Relaxed structures: Sc2BiO2

In Sc2BiO2, a fraction x of the Sc atoms was replaced by In. Every composition used one cell of 10 atoms with 4 of these sites, and the atoms and the lattice relaxed.

Sc2BiO2 (I4/mmm), relaxed in LDA (VASP):
{"group": "I4/mmm", "cell": {"a": 3.607, "c": 12.529}, "sites": [["Bi", "2a", 0, 0, 0], ["O", "4d", 0, 0.5, 0.25], ["Sc", "4e", 0, 0, 0.328]]}

Sc2BiO2 (I4/mmm), relaxed in MS1 (VASP):
{"group": "I4/mmm", "cell": {"a": 3.679, "c": 12.85}, "sites": [["Bi", "2a", 0, 0, 0], ["O", "4d", 0, 0.5, 0.25], ["Sc", "4e", 0, 0, 0.3279]]}

Sc2BiO2 (I4/mmm), relaxed in HSE06 (our DFT code):
{"group": "I4/mmm", "cell": {"a": 3.65, "c": 12.807}, "sites": [["Bi", "2a", 0, 0, 0], ["O", "4d", 0, 0.5, 0.25], ["Sc", "4e", 0, 0, 0.3263]]}

Sc3InBi2O4 (Amm2), unstable to distortion according to a learned potential, relaxed in PBEsol (our DFT code):
{"group": "Amm2", "cell": {"a": 5.194, "b": 5.188, "c": 12.964}, "sites": [["Bi", "2a", 0, 0, 0.0028], ["Bi", "2b", 0.5, 0, 0.503], ["In", "2a", 0, 0, 0.6521], ["O", "8f", 0.253, 0.2478, 0.2536], ["Sc", "2a", 0, 0, 0.3222], ["Sc", "2b", 0.5, 0, 0.1812], ["Sc", "2b", 0.5, 0, 0.8245]]}

Sc3InBi2O4 (Amm2), unstable to distortion according to a learned potential, relaxed in HSE06 (our DFT code):
{"group": "Amm2", "cell": {"a": 5.218, "b": 5.213, "c": 13.088}, "sites": [["Bi", "2a", 0, 0, 0.996], ["Bi", "2b", 0.5, 0, 0.4959], ["In", "2a", 0, 0, 0.3462], ["O", "8f", 0.253, 0.2477, 0.7468], ["Sc", "2a", 0, 0, 0.6794], ["Sc", "2b", 0.5, 0, 0.177], ["Sc", "2b", 0.5, 0, 0.8183]]}

ScInBiO2 (I4mm), relaxed in r2SCAN (our DFT code):
{"group": "I4mm", "cell": {"a": 3.729, "c": 13.17}, "sites": [["Bi", "2a", 0, 0, 0.9935], ["In", "2a", 0, 0, 0.3365], ["O", "4b", 0, 0.5, 0.245], ["Sc", "2a", 0, 0, 0.68]]}

ScInBiO2 (I4mm), relaxed in PBEsol (our DFT code):
{"group": "I4mm", "cell": {"a": 3.711, "c": 13.038}, "sites": [["Bi", "2a", 0, 0, 0.9947], ["In", "2a", 0, 0, 0.3378], ["O", "4b", 0, 0.5, 0.2443], ["Sc", "2a", 0, 0, 0.6789]]}

ScInBiO2 (I4mm), relaxed in LDA (VASP):
{"group": "I4mm", "cell": {"a": 3.681, "c": 12.859}, "sites": [["Bi", "2a", 0, 0, 0.9958], ["In", "2a", 0, 0, 0.3381], ["O", "4b", 0, 0.5, 0.2444], ["Sc", "2a", 0, 0, 0.6773]]}

ScInBiO2 (started in I4mm), relaxed in MS1 (VASP):
{"group": "Fmm2", "cell": {"a": 5.294, "b": 5.301, "c": 13.147}, "sites": [["Bi", "4a", 0, 0, 0.0065], ["In", "4a", 0, 0, 0.6626], ["O", "8b", 0.25, 0.25, 0.2547], ["Sc", "4a", 0, 0, 0.3214]]}

ScInBiO2 (I4mm), relaxed in HSE06 (our DFT code):
{"group": "I4mm", "cell": {"a": 3.725, "c": 13.202}, "sites": [["Bi", "2a", 0, 0, 0.9922], ["In", "2a", 0, 0, 0.3363], ["O", "4b", 0, 0.5, 0.245], ["Sc", "2a", 0, 0, 0.6815]]}

ScIn3Bi2O4 (Amm2), unstable to distortion according to a learned potential, relaxed in PBEsol (our DFT code):
{"group": "Amm2", "cell": {"a": 5.28, "b": 5.285, "c": 13.249}, "sites": [["Bi", "2a", 0, 0, 0.9967], ["Bi", "2b", 0.5, 0, 0.4966], ["In", "2a", 0, 0, 0.3338], ["In", "2b", 0.5, 0, 0.1651], ["In", "2b", 0.5, 0, 0.8344], ["O", "8f", 0.2465, 0.2466, 0.7478], ["Sc", "2a", 0, 0, 0.6823]]}

ScIn3Bi2O4 (Amm2), unstable to distortion according to a learned potential, relaxed in HSE06 (our DFT code):
{"group": "Amm2", "cell": {"a": 5.288, "b": 5.296, "c": 13.421}, "sites": [["Bi", "2a", 0, 0, 0.9959], ["Bi", "2b", 0.5, 0, 0.4955], ["In", "2a", 0, 0, 0.3317], ["In", "2b", 0.5, 0, 0.1673], ["In", "2b", 0.5, 0, 0.8324], ["O", "8f", 0.2471, 0.2472, 0.7481], ["Sc", "2a", 0, 0, 0.6846]]}

In2BiO2 (Fmmm), relaxed in r2SCAN (our DFT code):
{"group": "Fmmm", "cell": {"a": 5.363, "b": 5.365, "c": 13.292}, "sites": [["Bi", "4a", 0, 0, 0], ["In", "8i", 0, 0, 0.3296], ["O", "8f", 0.25, 0.25, 0.25]]}

In2BiO2 (Fmmm), relaxed in PBEsol (our DFT code):
{"group": "Fmmm", "cell": {"a": 5.35, "b": 5.353, "c": 13.094}, "sites": [["Bi", "4a", 0, 0, 0], ["In", "8i", 0, 0, 0.3315], ["O", "8f", 0.25, 0.25, 0.25]]}

In2BiO2 (Fmmm), relaxed in HSE06 (our DFT code):
{"group": "Fmmm", "cell": {"a": 5.345, "b": 5.346, "c": 13.324}, "sites": [["Bi", "4a", 0, 0, 0], ["In", "8i", 0, 0, 0.3291], ["O", "8f", 0.25, 0.25, 0.25]]}

In2BiO2 (Fmmm), relaxed in LDA (CP2K):
{"group": "Fmmm", "cell": {"a": 5.325, "b": 5.327, "c": 12.949}, "sites": [["Bi", "4a", 0, 0, 0], ["In", "8i", 0, 0, 0.3325], ["O", "8f", 0.25, 0.25, 0.25]]}
